Relaxed point defects in Cs2K2TeO5 (P42/mnm)

Each is one defect in a periodic cell, named by the atoms that it adds and removes. Nearby atoms may have rearranged, and its site needn't be the most stable one. Unless it was free, the lattice is the bulk crystal's, which may come from another functional.

One interstitial Ni atom (Cs16K16NiO40Te8, net moment 2 μB), relaxed in r2SCAN with the lattice free:
81
Lattice="9.3213 9.0504 0 0.1589 -9.209 9.5507 0 -0.0001 -19.1014" pbc="T T T"
K 3.5 3.334 -16.988
K 5.809 5.621 -17.017
O 7.687 7.451 -16.252
K 1.403 -1.032 -16.214
O 3.316 -0.459 -14.332
Ni 3.569 1.205 -14.332
O 3.74 2.899 -14.332
Cs 6.593 3.041 -14.332
O 6.271 5.973 -14.332
O 9.343 6.682 -14.332
K 1.403 -1.032 -12.45
O 7.687 7.451 -12.412
Cs 0.117 -4.491 -11.962
Cs 5.104 -0.241 -11.781
K 3.5 3.334 -11.676
K 5.809 5.621 -11.646
O 3.072 -3.069 -11.466
O 6.362 2.807 -11.493
O 1.646 -1.602 -9.577
O 4.639 2.038 -9.611
Te 6.415 2.727 -9.581
O 7.127 4.491 -9.586
Cs 7.872 7.558 -9.614
Cs 1.568 -7.721 -9.484
O 2.238 -4.713 -9.535
Te 2.959 -2.953 -9.549
O 4.747 -2.319 -9.528
O 7.742 1.393 -9.532
O 6.251 2.86 -7.67
O 3.045 -3.04 -7.624
Cs 9.177 4.627 -7.388
Cs 4.662 -0.11 -7.216
K 1.208 -1.217 -6.832
K 8.044 1.036 -6.802
O 1.607 1.523 -6.712
O 7.695 7.363 -6.722
O 1.367 -7.484 -6.356
Te 1.242 -6.443 -4.781
Cs 3.347 -3.112 -4.781
Te 7.71 -1.875 -4.781
O 6.82 -0.202 -4.781
O 2.54 -0.059 -4.781
Te 1.748 1.667 -4.781
O 8.699 2.735 -4.781
O 3.065 2.975 -4.781
Cs 5.969 3.017 -4.781
O 6.218 6.02 -4.781
O 9.352 6.561 -4.781
Te 7.605 7.279 -4.781
O 1.367 -7.484 -3.207
O 1.607 1.523 -2.85
K 8.044 1.036 -2.76
O 7.695 7.363 -2.84
K 1.208 -1.217 -2.731
Cs 4.662 -0.11 -2.347
Cs 9.177 4.627 -2.175
O 3.045 -3.04 -1.938
O 6.251 2.86 -1.892
Cs 1.568 -7.721 -0.079
O 2.238 -4.713 -0.028
Te 2.959 -2.953 -0.014
O 4.747 -2.319 -0.035
O 1.646 -1.602 0.015
O 7.742 1.393 -0.031
O 4.639 2.038 0.048
Te 6.415 2.727 0.018
O 7.127 4.491 0.023
Cs 7.872 7.558 0.051
O 3.072 -3.069 1.903
O 6.362 2.807 1.93
K 3.593 -5.871 2.022
K 5.926 -3.605 2.047
Cs 5.104 -0.241 2.218
Cs 0.117 -4.491 2.4
K 8.337 1.025 2.684
O 0.205 -6.715 4.769
Cs 3.362 -3.291 4.769
O 7.195 -0.138 4.769
K 8.337 1.025 6.855
K 3.593 -5.87 7.517
K 5.926 -3.605 7.492
